Relaxed crystal structures

Li2Fe4B5 (Fmmm), relaxed in PBEsol:
{"group": "Fmmm", "cell": {"a": 4.812, "b": 8.034, "c": 10.172}, "sites": [["Li", "8i", 0, 0, 0.3585], ["B", "4a", 0, 0, 0], ["Fe", "8e", 0.25, 0.25, 0], ["Fe", "8f", 0.25, 0.25, 0.25], ["B", "16m", 0, 0.1173, 0.1411]]}

V2Be5B4 (Fmmm), relaxed in PBEsol:
{"group": "Fmmm", "cell": {"a": 4.219, "b": 8.036, "c": 10.45}, "sites": [["V", "8i", 0, 0, 0.3456], ["Be", "4a", 0, 0, 0], ["Be", "8e", 0.25, 0.25, 0], ["Be", "8f", 0.25, 0.25, 0.25], ["B", "16m", 0, 0.1059, 0.1496]]}

W2Be5B4 (Fmmm), relaxed in PBEsol:
{"group": "Fmmm", "cell": {"a": 4.291, "b": 8.236, "c": 10.622}, "sites": [["W", "8i", 0, 0, 0.3451], ["Be", "4a", 0, 0, 0], ["Be", "8e", 0.25, 0.25, 0], ["Be", "8f", 0.25, 0.25, 0.25], ["B", "16m", 0, 0.1084, 0.147]]}
